Relaxed structures from a DFT study of interstitial H in amorphous In-Ga-Zn oxide (In:Ga:Zn = 1:3:6)

They can include metastable forms and reference structures, such as a clean host or a free molecule. Learned potentials proposed many of the starting structures, and made any amorphous part.

A periodic cell (Ga21HIn7O84Zn42, charge +1), relaxed in r2SCAN:
155
Lattice="12.5908 0 0 0 12.5908 0 0 0 12.5908" pbc="T T T"
O 7.564 7.307 0.117
O 2.732 7.498 0.157
Zn 1.456 0.345 0.317
Ga 1.265 6.466 0.433
O 11.16 4.272 0.649
O 10.677 9.248 0.636
Zn 0.273 3.379 0.983
Zn 10.741 7.295 1.034
Ga 11.758 10.692 1.111
O 7.706 0.278 1.23
Ga 9.49 0.784 1.175
O 1.569 4.899 1.337
Zn 8.96 10.221 1.285
Zn 4.68 10.946 1.429
O 10.294 11.764 1.39
Ga 6.482 3.34 1.524
O 8.274 4.088 1.489
O 5.414 9.072 1.505
O 3.863 2.25 1.584
O 5.724 5.007 1.791
In 7.536 6.135 1.762
O 0.017 7.034 1.76
O 2.904 10.214 1.791
In 3.504 8.276 1.912
Zn 2.93 3.786 2.071
O 1.771 0.165 2.302
O 9.46 6.706 2.309
Zn 10.038 3.773 2.404
O 9.89 1.818 2.659
O 0.088 10.285 2.656
Zn 6.719 0.496 2.884
O 0.995 3.066 2.912
O 4.996 12.162 2.882
Zn 3.587 0.979 2.955
Zn 0.263 5.192 2.981
O 8.101 10.135 3.027
Ga 1.776 10.967 3.006
O 6.518 2.403 3.082
Zn 6.516 8.994 3.194
Zn 0.601 1.273 3.309
O 3.42 6.805 3.286
Zn 12.515 8.424 3.266
Zn 4.91 5.629 3.438
O 6.733 7.03 3.562
O 11.103 4.712 3.662
O 3.681 4.019 3.906
Ga 10.142 6.261 3.934
Ga 10.147 1.16 4.332
O 1.477 8.474 4.432
O 11.108 7.712 4.463
O 11.94 1.044 4.632
O 5.41 9.62 4.642
Ga 8.361 11.036 4.594
O 7.337 0.016 4.704
In 5.356 2.957 4.675
Zn 1.963 3.629 4.693
O 2.517 11.173 4.68
O 1.093 5.456 4.827
Ga 2.292 6.9 4.753
O 4.132 1.208 4.885
In 4.647 11.53 4.873
O 9.955 11.97 4.958
O 8.913 5.535 5.128
O 5.767 5.029 5.245
Ga 7.201 6.202 5.154
O 9.292 2.187 5.628
Zn 1.632 9.861 5.838
O 12.281 10.218 5.933
O 7.988 9.999 6.049
Ga 7.794 1.165 6.127
O 1.682 2.448 6.136
Zn 12.362 2.133 6.172
Zn 9.739 4.074 6.207
Ga 11.318 11.73 6.237
O 3.167 6.653 6.335
Zn 6.239 9.06 6.265
O 6.446 2.402 6.387
In 11.31 8.454 6.366
Zn 4.406 5.168 6.68
Zn 0.223 5.509 6.663
O 7.101 7.219 6.683
O 11.607 3.839 6.813
O 5.009 11.947 6.897
In 3.937 1.258 7.02
O 12.145 0.454 7.207
O 12.582 7.267 7.389
O 3.917 3.47 7.457
H 5.789 6.811 7.59
O 9.642 8.281 7.625
O 2.269 9.274 7.622
O 4.909 9.062 7.69
Ga 8.823 9.984 7.672
O 10.342 11.03 7.739
O 7.988 0.337 7.751
Zn 2.013 3.353 7.791
Ga 3.537 7.786 7.765
O 9.15 5.126 7.927
Ga 8.472 6.872 7.933
O 2.601 12.516 7.946
Zn 3.629 10.782 8.003
O 5.022 6.443 8.108
Zn 6.526 2.958 8.225
Ga 0.924 0.345 8.426
O 1.015 4.868 8.446
Zn 12.11 3.511 8.695
In 6.263 12.277 8.708
Zn 0.904 8.255 8.767
O 5.16 1.583 8.885
O 7.499 10.191 8.92
O 0.944 2.101 9.09
O 8.108 2.753 9.368
O 2.627 7.178 9.436
Zn 5.816 9.274 9.421
Ga 11.056 11.536 9.402
Zn 8.831 0.974 9.476
Zn 4.298 3.309 9.495
Ga 9.239 4.202 9.51
O 0.32 11.574 9.549
O 7.698 7.109 9.567
O 4.875 11.051 9.597
O 5.904 4.373 9.693
O 10.664 0.682 9.795
Zn 5.908 6.328 9.906
Ga 1.888 5.516 9.957
O 10.949 3.79 10.171
O 0.197 8.865 10.44
O 2.814 3.978 10.468
O 10.226 10.307 10.461
Zn 8.379 10.589 10.625
O 7.525 12.491 10.584
O 5.266 8.045 10.822
Zn 1.833 2.331 10.862
Ga 0.953 10.453 10.935
Zn 6.944 3.432 11.017
Zn 3.296 8.3 11.048
O 2.725 10.153 11.024
Zn 3.806 11.754 11.009
O 8.508 4.72 11.149
Zn 11.349 1.731 11.234
Zn 8.595 6.731 11.237
Zn 11.022 8.723 11.208
O 0.717 5.856 11.35
Zn 11.476 5.231 11.489
O 2.887 0.816 11.587
O 10.491 6.909 11.658
O 0.417 1.979 12.232
O 9.728 1.79 12.283
Ga 6.948 12.164 12.31
Zn 6.322 8.692 12.396
O 7.566 10.337 12.39
O 0.348 11.36 12.446
O 6.167 2.54 12.472
Zn 9.4 3.658 12.506
O 5.126 12.129 12.521
Zn 4.494 1.502 12.556

A periodic cell (Ga21HIn7O84Zn42, charge +1), relaxed in HSE06:
155
Lattice="12.5908 0 0 0 12.5908 0 0 0 12.5908" pbc="T T T"
O 7.536 7.268 0.113
O 2.734 7.499 0.165
Zn 1.466 0.348 0.318
Ga 1.27 6.465 0.434
O 11.166 4.27 0.642
O 10.689 9.252 0.64
Zn 0.287 3.389 0.961
Zn 10.745 7.299 1.034
Ga 11.765 10.694 1.11
O 7.706 0.263 1.23
Ga 9.484 0.779 1.186
O 1.578 4.901 1.328
Zn 8.971 10.231 1.295
O 10.305 11.768 1.382
Ga 6.498 3.354 1.524
O 8.281 4.093 1.5
O 5.417 9.07 1.512
Zn 4.684 10.945 1.453
O 3.802 2.222 1.571
O 5.737 5.013 1.799
In 7.541 6.134 1.77
O 0.023 7.035 1.754
O 2.914 10.2 1.816
In 3.518 8.272 1.9
Zn 2.936 3.788 2.073
O 1.759 0.156 2.312
O 9.455 6.715 2.305
Zn 10.049 3.756 2.408
O 9.87 1.805 2.672
O 0.091 10.281 2.653
Zn 6.721 0.499 2.891
O 0.991 3.08 2.905
O 4.996 12.159 2.908
Zn 3.588 0.974 2.965
Zn 0.265 5.189 2.983
O 8.117 10.131 3.041
Ga 1.773 10.965 3.006
O 6.48 2.402 3.068
Zn 6.525 8.994 3.204
Zn 0.594 1.288 3.295
O 3.438 6.834 3.295
Zn 12.512 8.422 3.268
Zn 4.914 5.636 3.44
O 11.098 4.728 3.65
O 6.75 7.027 3.566
O 3.693 4.02 3.901
Ga 10.133 6.265 3.925
Ga 10.144 1.15 4.342
O 1.459 8.46 4.447
O 11.091 7.714 4.461
O 11.933 1.073 4.614
O 5.424 9.635 4.648
Ga 8.376 11.035 4.601
O 7.389 0.032 4.692
In 5.357 2.96 4.675
Zn 1.968 3.636 4.683
O 2.511 11.158 4.681
O 1.104 5.463 4.825
Ga 2.3 6.903 4.752
O 4.135 1.219 4.897
In 4.62 11.515 4.877
O 9.977 11.957 4.962
O 8.914 5.535 5.124
O 5.77 5.029 5.241
Ga 7.204 6.197 5.156
O 9.3 2.18 5.636
Zn 1.607 9.852 5.839
O 12.258 10.195 5.973
Ga 7.796 1.173 6.125
O 1.671 2.464 6.126
O 7.992 10.01 6.058
Zn 12.36 2.129 6.165
Zn 9.739 4.073 6.21
O 3.173 6.659 6.332
Zn 6.243 9.065 6.27
Ga 11.304 11.709 6.263
O 6.464 2.422 6.369
In 11.3 8.426 6.36
Zn 4.411 5.173 6.678
Zn 0.225 5.504 6.663
O 7.105 7.214 6.681
O 11.606 3.839 6.816
O 5.001 11.948 6.884
In 3.938 1.254 7.016
O 12.148 0.442 7.194
O 3.909 3.466 7.444
O 12.562 7.259 7.394
H 5.789 6.819 7.583
O 9.636 8.278 7.61
O 2.273 9.271 7.62
O 4.905 9.059 7.688
Ga 8.822 9.978 7.678
O 7.961 0.354 7.753
Zn 2.006 3.343 7.787
Ga 3.535 7.787 7.762
O 10.322 11.043 7.761
O 9.143 5.126 7.932
Ga 8.471 6.869 7.933
O 2.594 12.527 7.926
Zn 3.622 10.789 8.001
O 5.028 6.45 8.1
Zn 6.535 2.941 8.22
Ga 0.919 0.345 8.416
O 1.019 4.866 8.445
Zn 12.11 3.52 8.697
In 6.253 12.285 8.7
Zn 0.904 8.251 8.758
O 5.158 1.582 8.859
O 7.501 10.186 8.922
O 0.938 2.095 9.081
O 8.109 2.755 9.369
O 2.628 7.17 9.431
Zn 5.804 9.29 9.414
Ga 11.054 11.539 9.415
Zn 8.819 0.972 9.479
Zn 4.301 3.334 9.468
Ga 9.234 4.202 9.511
O 7.711 7.096 9.568
O 4.872 11.069 9.584
O 0.317 11.587 9.553
O 5.904 4.377 9.687
O 10.651 0.677 9.806
Zn 5.913 6.339 9.896
Ga 1.886 5.511 9.954
O 10.943 3.809 10.163
O 0.197 8.881 10.427
O 2.808 3.971 10.45
O 10.224 10.309 10.463
Zn 8.378 10.592 10.621
O 7.512 12.483 10.586
O 5.266 8.061 10.819
Zn 1.837 2.315 10.852
Ga 0.955 10.459 10.93
Zn 6.935 3.444 11.014
Zn 3.294 8.295 11.047
O 2.723 10.151 11.018
Zn 3.814 11.744 11.02
Zn 11.342 1.719 11.25
O 8.511 4.708 11.151
Zn 8.596 6.716 11.245
Zn 11.032 8.729 11.21
O 0.726 5.86 11.351
Zn 11.479 5.243 11.481
O 2.896 0.811 11.583
O 10.49 6.917 11.658
O 0.422 1.975 12.227
O 9.732 1.791 12.306
Ga 6.95 12.146 12.312
Zn 6.327 8.68 12.405
O 7.575 10.329 12.391
O 0.358 11.354 12.448
O 6.159 2.562 12.48
Zn 9.406 3.662 12.513
O 5.132 12.118 12.532
Zn 4.502 1.496 12.569

A periodic cell (Ga21In7O84Zn42), relaxed in r2SCAN:
154
Lattice="12.5908 0 0 0 12.5908 0 0 0 12.5908" pbc="T T T"
O 7.591 7.33 0.137
O 2.699 7.536 0.173
Zn 1.48 0.399 0.301
Ga 1.246 6.488 0.44
O 10.679 9.257 0.643
O 11.15 4.256 0.652
Zn 0.292 3.4 0.942
Zn 10.732 7.303 1.03
Ga 11.755 10.709 1.111
O 7.707 0.287 1.233
Ga 9.495 0.776 1.181
O 1.583 4.91 1.314
Zn 8.954 10.211 1.303
Zn 4.676 10.956 1.412
O 10.283 11.756 1.425
Ga 6.498 3.327 1.535
O 8.287 4.067 1.501
O 5.408 9.079 1.52
O 3.816 2.212 1.558
O 5.739 4.997 1.762
In 7.552 6.121 1.754
O 0.002 7.033 1.772
O 2.904 10.229 1.785
In 3.494 8.29 1.929
Zn 2.93 3.774 2.054
O 1.772 0.181 2.297
O 9.475 6.687 2.311
Zn 10.066 3.76 2.403
O 0.086 10.289 2.65
O 9.887 1.808 2.669
Zn 6.729 0.489 2.9
O 0.999 3.088 2.892
O 5.005 12.146 2.892
Zn 3.612 0.983 2.98
Zn 0.289 5.186 2.977
O 8.098 10.122 3.045
Ga 1.769 10.985 2.992
O 6.476 2.391 3.09
O 3.43 6.769 3.246
Zn 6.513 8.979 3.207
Zn 0.617 1.301 3.312
Zn 12.52 8.429 3.265
Zn 4.922 5.597 3.414
O 6.751 7.014 3.543
O 11.134 4.701 3.656
O 3.704 3.987 3.878
Ga 10.172 6.245 3.929
Ga 10.156 1.13 4.333
O 1.525 8.484 4.368
O 11.118 7.709 4.461
O 11.952 1.03 4.624
Ga 8.359 11.018 4.618
O 7.381 0.024 4.702
In 5.355 2.931 4.733
Zn 1.994 3.661 4.691
Ga 2.332 6.912 4.733
O 5.392 9.559 4.659
O 2.507 11.173 4.665
O 1.113 5.483 4.823
O 4.143 1.178 4.928
In 4.631 11.478 4.867
O 9.974 11.939 4.963
O 8.939 5.503 5.107
Ga 7.235 6.187 5.13
O 5.806 5.006 5.203
O 9.333 2.168 5.64
Zn 1.657 9.834 5.821
O 12.303 10.204 5.904
O 1.646 2.494 6.114
O 7.952 9.976 6.059
Ga 7.833 1.154 6.152
Zn 12.347 2.143 6.163
Zn 9.737 4.063 6.222
Ga 11.349 11.717 6.234
O 3.258 6.71 6.273
Zn 6.191 8.943 6.288
O 6.502 2.393 6.406
In 11.296 8.464 6.364
Zn 4.569 5.295 6.673
Zn 0.226 5.523 6.653
O 7.107 7.167 6.657
O 11.607 3.853 6.814
O 5.012 11.812 6.88
In 4.02 1.202 7.093
O 12.158 0.454 7.202
O 3.984 3.475 7.396
O 12.584 7.289 7.379
O 9.633 8.272 7.614
O 2.284 9.258 7.598
O 8.069 0.235 7.72
Ga 8.823 9.984 7.661
O 10.387 10.976 7.733
Zn 2.078 3.368 7.756
O 4.923 8.89 7.763
O 9.158 5.123 7.932
Ga 8.454 6.857 7.901
Ga 3.503 7.677 7.857
O 2.612 12.48 7.928
Zn 3.638 10.714 7.996
Zn 6.427 2.87 8.303
Ga 0.953 0.362 8.412
O 1.035 4.885 8.416
O 4.519 6.126 8.443
Zn 12.146 3.521 8.688
In 6.313 12.183 8.668
O 5.247 1.405 8.826
Zn 0.856 8.354 8.751
O 7.514 10.173 8.93
O 1 2.126 9.061
Zn 4.221 4.237 9.282
O 8.129 2.702 9.363
Zn 5.83 9.247 9.444
Ga 11.073 11.535 9.396
Zn 8.842 0.935 9.459
Ga 9.229 4.165 9.496
O 2.438 7.312 9.525
O 0.337 11.607 9.55
O 6.067 4.383 9.645
O 7.718 7.155 9.55
O 4.877 11 9.582
Zn 5.938 6.433 9.706
O 10.684 0.683 9.78
Ga 1.765 5.621 9.968
O 10.959 3.782 10.153
O 0.148 8.944 10.434
O 2.771 4.136 10.486
O 10.227 10.335 10.476
Zn 8.382 10.579 10.643
O 7.549 12.465 10.59
Zn 1.94 2.392 10.808
O 5.252 8.064 10.861
Zn 6.942 3.388 11.007
Ga 0.947 10.5 10.955
Zn 3.828 11.788 10.955
O 8.528 4.699 11.147
Zn 3.287 8.348 11.072
O 2.715 10.204 11.067
Zn 11.383 1.746 11.207
Zn 8.557 6.707 11.232
Zn 10.998 8.732 11.214
O 0.617 5.908 11.381
Zn 11.405 5.229 11.495
O 2.905 0.84 11.553
O 10.452 6.925 11.66
O 0.466 2.028 12.175
O 9.772 1.768 12.288
Ga 6.956 12.162 12.311
Zn 6.312 8.686 12.413
O 7.568 10.332 12.411
Zn 4.509 1.507 12.532
O 6.189 2.524 12.484
Zn 9.39 3.623 12.505
O 0.333 11.417 12.458
O 5.133 12.13 12.507

A periodic cell (Ga21In7O84Zn42), relaxed in HSE06:
154
Lattice="12.5908 0 0 0 12.5908 0 0 0 12.5908" pbc="T T T"
O 7.561 7.288 0.127
O 2.701 7.532 0.176
Zn 1.489 0.402 0.302
Ga 1.249 6.485 0.44
O 11.153 4.255 0.645
O 10.691 9.262 0.648
Zn 0.3 3.409 0.924
Zn 10.734 7.307 1.027
Ga 11.764 10.711 1.111
O 7.707 0.271 1.232
Ga 9.489 0.773 1.191
O 1.589 4.912 1.309
Zn 8.965 10.224 1.311
Zn 4.684 10.953 1.436
O 10.296 11.762 1.415
O 3.771 2.189 1.55
Ga 6.507 3.34 1.536
O 8.29 4.072 1.511
O 5.416 9.075 1.524
O 5.748 5.002 1.772
In 7.553 6.119 1.759
O 0.006 7.035 1.764
O 2.918 10.212 1.811
In 3.514 8.282 1.908
Zn 2.933 3.771 2.057
O 1.768 0.17 2.306
O 9.467 6.696 2.304
Zn 10.072 3.744 2.406
O 0.092 10.286 2.645
O 9.862 1.797 2.682
Zn 6.733 0.494 2.907
O 0.999 3.097 2.884
O 5.01 12.141 2.918
Zn 3.62 0.978 2.988
Zn 0.291 5.186 2.978
Ga 1.77 10.979 2.991
O 6.441 2.39 3.078
O 8.115 10.12 3.058
Zn 6.526 8.977 3.215
Zn 0.622 1.311 3.304
O 3.446 6.803 3.257
Zn 12.514 8.426 3.265
Zn 4.923 5.606 3.418
O 6.767 7.009 3.545
O 11.128 4.718 3.641
O 3.713 3.991 3.875
Ga 10.159 6.248 3.917
Ga 10.153 1.123 4.343
O 1.494 8.471 4.394
O 11.096 7.711 4.456
O 11.945 1.064 4.603
Ga 8.376 11.021 4.624
O 7.432 0.041 4.691
In 5.356 2.938 4.731
Zn 1.997 3.669 4.684
Ga 2.335 6.918 4.733
O 5.409 9.567 4.663
O 2.504 11.155 4.666
O 1.122 5.489 4.82
O 4.148 1.193 4.938
In 4.61 11.456 4.869
O 9.997 11.93 4.967
O 8.938 5.499 5.097
Ga 7.236 6.179 5.131
O 5.802 5.01 5.204
O 9.341 2.163 5.648
Zn 1.632 9.828 5.827
O 12.279 10.184 5.949
Ga 7.835 1.166 6.149
O 1.639 2.508 6.105
O 7.961 9.991 6.065
Zn 12.347 2.14 6.156
Zn 9.738 4.063 6.224
O 3.253 6.712 6.273
Zn 6.201 8.945 6.291
Ga 11.331 11.698 6.265
O 6.517 2.417 6.386
In 11.289 8.434 6.355
O 7.126 7.169 6.647
Zn 4.554 5.29 6.673
Zn 0.231 5.516 6.656
O 11.606 3.852 6.817
O 5.003 11.81 6.864
In 4.021 1.195 7.081
O 12.163 0.443 7.188
O 3.975 3.469 7.399
O 12.563 7.279 7.385
O 9.633 8.273 7.602
O 2.29 9.255 7.599
O 8.047 0.251 7.718
Ga 8.824 9.979 7.666
Zn 2.07 3.354 7.756
O 4.924 8.886 7.759
O 10.366 10.996 7.76
O 9.155 5.124 7.936
Ga 8.458 6.856 7.9
Ga 3.506 7.677 7.853
O 2.605 12.493 7.909
Zn 3.631 10.723 7.994
Zn 6.429 2.867 8.293
Ga 0.949 0.363 8.403
O 1.037 4.88 8.418
O 4.521 6.132 8.439
Zn 12.144 3.528 8.689
Zn 0.859 8.344 8.743
In 6.307 12.184 8.654
O 5.251 1.397 8.79
O 7.515 10.174 8.93
O 0.994 2.119 9.056
Zn 4.219 4.246 9.273
O 8.126 2.706 9.361
Zn 5.817 9.264 9.436
Ga 11.071 11.542 9.414
Zn 8.829 0.937 9.457
Ga 9.224 4.165 9.496
O 7.724 7.141 9.546
O 2.438 7.301 9.519
O 6.06 4.381 9.641
O 4.875 11.018 9.569
O 0.332 11.622 9.556
Zn 5.938 6.436 9.704
O 10.67 0.683 9.79
Ga 1.765 5.615 9.967
O 10.952 3.798 10.146
O 0.149 8.96 10.421
O 2.767 4.132 10.475
O 10.227 10.34 10.484
Zn 8.383 10.586 10.638
O 7.538 12.459 10.592
Zn 1.942 2.381 10.801
O 5.253 8.08 10.855
Ga 0.951 10.506 10.949
Zn 6.934 3.399 11.004
Zn 3.835 11.777 10.969
O 8.53 4.689 11.147
Zn 3.283 8.34 11.066
O 2.714 10.202 11.06
Zn 11.373 1.74 11.22
Zn 8.558 6.694 11.233
Zn 11.01 8.739 11.217
O 0.625 5.909 11.382
Zn 11.407 5.24 11.488
O 2.916 0.838 11.552
O 10.451 6.933 11.657
O 0.468 2.023 12.173
O 9.775 1.772 12.311
Ga 6.958 12.145 12.313
Zn 6.319 8.674 12.417
O 7.578 10.326 12.411
Zn 4.516 1.504 12.545
O 6.183 2.545 12.491
Zn 9.393 3.629 12.513
O 0.346 11.409 12.461
O 5.139 12.12 12.52

A periodic cell (Ga21HIn7O84Zn42, charge +1), relaxed in r2SCAN:
155
Lattice="12.5908 0 0 0 12.5908 0 0 0 12.5908" pbc="T T T"
O 7.565 7.3 0.126
O 2.699 7.518 0.176
Zn 1.483 0.391 0.269
Ga 1.239 6.48 0.457
O 10.683 9.257 0.644
O 11.152 4.229 0.656
Zn 0.298 3.392 0.958
Zn 10.733 7.308 1.04
Ga 11.761 10.707 1.113
O 7.708 0.28 1.219
Ga 9.498 0.773 1.179
O 1.58 4.897 1.322
Zn 8.959 10.217 1.305
Zn 4.698 10.928 1.422
O 10.29 11.755 1.423
Ga 6.5 3.32 1.531
O 8.285 4.063 1.493
O 5.418 9.059 1.529
O 3.843 2.244 1.573
O 5.735 4.982 1.783
In 7.546 6.112 1.757
O 0 7.023 1.784
O 2.915 10.218 1.778
In 3.498 8.276 1.929
Zn 2.951 3.802 2.081
O 1.777 0.176 2.266
O 9.466 6.685 2.309
Zn 10.061 3.757 2.403
O 0.097 10.29 2.65
O 9.892 1.805 2.665
Zn 6.74 0.473 2.889
Zn 3.601 0.964 2.939
O 1.028 3.08 2.927
O 5.013 12.141 2.877
Zn 0.293 5.167 2.995
O 8.102 10.127 3.049
Ga 1.782 10.982 2.98
O 6.518 2.379 3.086
Zn 6.528 8.971 3.213
Zn 0.606 1.283 3.273
O 3.428 6.761 3.251
Zn 12.529 8.428 3.255
Zn 4.94 5.616 3.435
O 6.742 7.001 3.557
O 11.131 4.693 3.66
O 3.717 4.007 3.909
Ga 10.176 6.244 3.921
Ga 10.161 1.152 4.34
O 11.124 7.708 4.444
O 1.519 8.473 4.381
O 11.961 1.065 4.617
Ga 8.364 11.023 4.622
O 7.344 0.007 4.713
In 5.378 2.934 4.696
Zn 2.008 3.629 4.714
Ga 2.329 6.9 4.737
O 5.407 9.558 4.667
O 2.521 11.183 4.657
O 1.129 5.452 4.837
In 4.656 11.474 4.85
O 4.14 1.19 4.853
O 9.968 11.964 4.975
O 8.957 5.51 5.117
Ga 7.25 6.18 5.14
O 5.832 4.985 5.233
O 9.289 2.184 5.623
Zn 1.653 9.841 5.805
O 12.301 10.216 5.905
Ga 7.806 1.159 6.137
O 7.95 9.987 6.069
Zn 12.428 2.127 6.16
O 1.765 2.44 6.179
Zn 9.771 4.057 6.202
Ga 11.338 11.72 6.248
O 3.255 6.705 6.281
In 11.312 8.461 6.339
Zn 6.206 8.921 6.286
O 6.408 2.328 6.444
Zn 0.228 5.53 6.647
Zn 4.567 5.295 6.671
O 7.12 7.161 6.667
O 11.647 3.827 6.785
In 3.838 1.252 6.944
O 4.947 11.908 6.869
O 12.175 0.456 7.195
O 0.01 7.296 7.361
O 3.997 3.47 7.468
O 9.657 8.255 7.601
O 2.278 9.285 7.595
O 8.042 0.266 7.718
O 4.915 8.929 7.745
Ga 8.84 9.948 7.66
O 10.371 10.988 7.739
Zn 2.077 3.405 7.826
Ga 3.499 7.705 7.844
O 9.175 5.099 7.923
Ga 8.483 6.839 7.893
Zn 3.594 10.757 8.001
O 2.612 12.545 8.017
Zn 6.421 3 8.251
O 1.002 4.901 8.427
O 4.551 6.17 8.431
Ga 0.92 0.379 8.457
In 6.337 12.083 8.569
Zn 12.114 3.525 8.677
Zn 0.848 8.368 8.737
O 5.233 1.397 8.827
O 7.503 10.147 8.91
O 0.969 2.146 9.088
O 8.086 2.709 9.344
Zn 4.187 4.383 9.319
Zn 5.788 9.26 9.443
Ga 11.046 11.533 9.409
Zn 8.807 0.944 9.483
Ga 9.225 4.15 9.494
O 7.756 7.139 9.546
O 2.434 7.315 9.511
H 4.692 1.389 9.627
O 6.045 4.385 9.645
O 4.864 11.041 9.565
O 0.311 11.608 9.565
Zn 5.969 6.472 9.696
O 10.657 0.686 9.773
Ga 1.714 5.651 9.977
O 10.948 3.768 10.158
O 0.134 8.935 10.422
O 2.736 4.166 10.489
O 10.203 10.317 10.469
Zn 8.36 10.561 10.636
O 7.501 12.449 10.558
Zn 1.907 2.427 10.833
O 5.251 8.075 10.857
Zn 6.947 3.415 11.017
O 2.703 10.177 11.044
Ga 0.933 10.484 10.951
Zn 3.823 11.727 11.015
O 8.528 4.689 11.145
Zn 3.277 8.318 11.075
Zn 11.372 1.748 11.201
Zn 8.567 6.698 11.241
Zn 10.989 8.723 11.216
O 0.592 5.92 11.399
O 2.945 0.868 11.511
Zn 11.389 5.218 11.513
O 10.45 6.918 11.674
O 0.463 2.016 12.185
O 9.756 1.754 12.275
Ga 6.955 12.155 12.299
Zn 6.314 8.679 12.417
O 7.564 10.328 12.409
O 6.186 2.523 12.473
Zn 9.387 3.609 12.508
O 0.345 11.406 12.456
O 5.128 12.123 12.514
Zn 4.512 1.501 12.57

A periodic cell (Ga21HIn7O84Zn42, charge +1), relaxed in HSE06:
155
Lattice="12.5908 0 0 0 12.5908 0 0 0 12.5908" pbc="T T T"
O 7.538 7.261 0.117
O 2.701 7.513 0.179
Zn 1.497 0.396 0.274
Ga 1.241 6.478 0.459
O 11.156 4.23 0.649
O 10.695 9.264 0.646
Zn 0.306 3.403 0.939
Zn 10.735 7.313 1.037
Ga 11.771 10.71 1.114
O 7.71 0.264 1.22
Ga 9.494 0.77 1.19
O 1.583 4.9 1.32
Zn 8.971 10.229 1.313
Zn 4.703 10.927 1.444
O 10.304 11.762 1.416
Ga 6.515 3.334 1.532
O 8.292 4.069 1.504
O 5.424 9.056 1.532
O 3.773 2.212 1.55
O 5.748 4.988 1.789
In 7.55 6.112 1.761
O 0.004 7.027 1.776
O 2.928 10.2 1.806
In 3.518 8.268 1.908
Zn 2.95 3.795 2.082
O 1.769 0.162 2.278
O 9.46 6.695 2.303
Zn 10.072 3.743 2.406
O 0.102 10.285 2.647
O 9.873 1.795 2.679
Zn 6.741 0.476 2.895
Zn 3.606 0.959 2.944
O 1.025 3.088 2.924
O 5.015 12.135 2.903
Zn 0.297 5.163 3.001
Ga 1.781 10.974 2.982
O 6.476 2.377 3.07
O 8.118 10.126 3.061
Zn 6.54 8.969 3.221
Zn 0.605 1.292 3.265
O 3.445 6.793 3.262
Zn 12.523 8.424 3.256
Zn 4.942 5.623 3.435
O 11.127 4.711 3.648
O 6.758 6.996 3.557
O 3.726 4.007 3.901
Ga 10.164 6.248 3.911
Ga 10.162 1.146 4.351
O 11.102 7.711 4.442
O 1.491 8.457 4.405
O 11.957 1.096 4.604
Ga 8.379 11.026 4.628
O 7.392 0.024 4.702
In 5.378 2.94 4.694
Zn 2.015 3.633 4.708
Ga 2.334 6.904 4.737
O 5.425 9.567 4.672
O 2.517 11.163 4.66
O 1.142 5.454 4.838
O 4.139 1.208 4.86
In 4.632 11.452 4.853
O 9.988 11.957 4.979
O 8.955 5.505 5.107
Ga 7.252 6.172 5.139
O 5.828 4.989 5.231
O 9.297 2.181 5.631
Zn 1.627 9.832 5.811
O 12.277 10.197 5.947
Ga 7.807 1.172 6.133
O 7.959 10.001 6.075
Zn 12.43 2.123 6.158
O 1.765 2.447 6.176
Zn 9.774 4.059 6.205
O 3.254 6.71 6.281
In 11.305 8.434 6.333
Zn 6.216 8.922 6.29
Ga 11.323 11.703 6.274
O 6.424 2.354 6.424
Zn 4.554 5.292 6.67
Zn 0.235 5.525 6.651
O 7.138 7.162 6.657
O 11.649 3.826 6.788
In 3.827 1.249 6.929
O 4.938 11.91 6.854
O 12.179 0.445 7.185
O 12.579 7.287 7.37
O 3.989 3.463 7.469
O 9.655 8.258 7.59
O 2.285 9.282 7.596
O 8.016 0.283 7.717
O 4.915 8.925 7.743
Ga 8.841 9.947 7.664
Zn 2.07 3.391 7.833
Ga 3.503 7.705 7.841
O 10.351 11.007 7.761
O 9.173 5.101 7.927
Ga 8.486 6.84 7.894
Zn 3.588 10.764 7.998
O 2.601 12.554 7.994
Zn 6.422 2.991 8.247
O 1.006 4.897 8.429
O 4.552 6.174 8.428
Ga 0.915 0.378 8.451
In 6.329 12.081 8.553
Zn 12.113 3.534 8.679
Zn 0.853 8.359 8.733
O 5.228 1.389 8.8
O 7.501 10.154 8.906
O 0.961 2.139 9.085
O 8.085 2.714 9.343
Zn 4.19 4.387 9.31
Zn 5.778 9.276 9.437
Ga 11.044 11.539 9.423
Zn 8.793 0.944 9.482
Ga 9.219 4.152 9.494
O 7.759 7.129 9.542
O 2.435 7.304 9.507
H 4.682 1.382 9.591
O 6.04 4.383 9.641
O 4.862 11.057 9.552
O 0.307 11.622 9.573
Zn 5.968 6.474 9.697
O 10.643 0.683 9.786
Ga 1.716 5.645 9.976
O 10.941 3.784 10.152
O 0.137 8.952 10.412
O 2.733 4.159 10.473
O 10.2 10.319 10.469
Zn 8.36 10.572 10.629
O 7.492 12.444 10.563
Zn 1.91 2.414 10.827
O 5.252 8.089 10.852
Ga 0.937 10.491 10.949
Zn 6.94 3.425 11.015
O 2.704 10.178 11.041
Zn 3.833 11.72 11.024
O 8.53 4.679 11.146
Zn 3.273 8.314 11.072
Zn 11.364 1.741 11.216
Zn 8.568 6.688 11.241
Zn 11 8.732 11.218
O 0.602 5.92 11.401
O 2.956 0.864 11.503
Zn 11.393 5.23 11.505
O 10.449 6.927 11.671
O 0.468 2.012 12.183
O 9.762 1.758 12.299
Ga 6.958 12.139 12.303
Zn 6.324 8.668 12.422
O 7.574 10.321 12.408
O 6.182 2.544 12.481
Zn 9.393 3.615 12.515
O 0.358 11.401 12.461
O 5.135 12.112 12.526
Zn 4.522 1.499 12.575
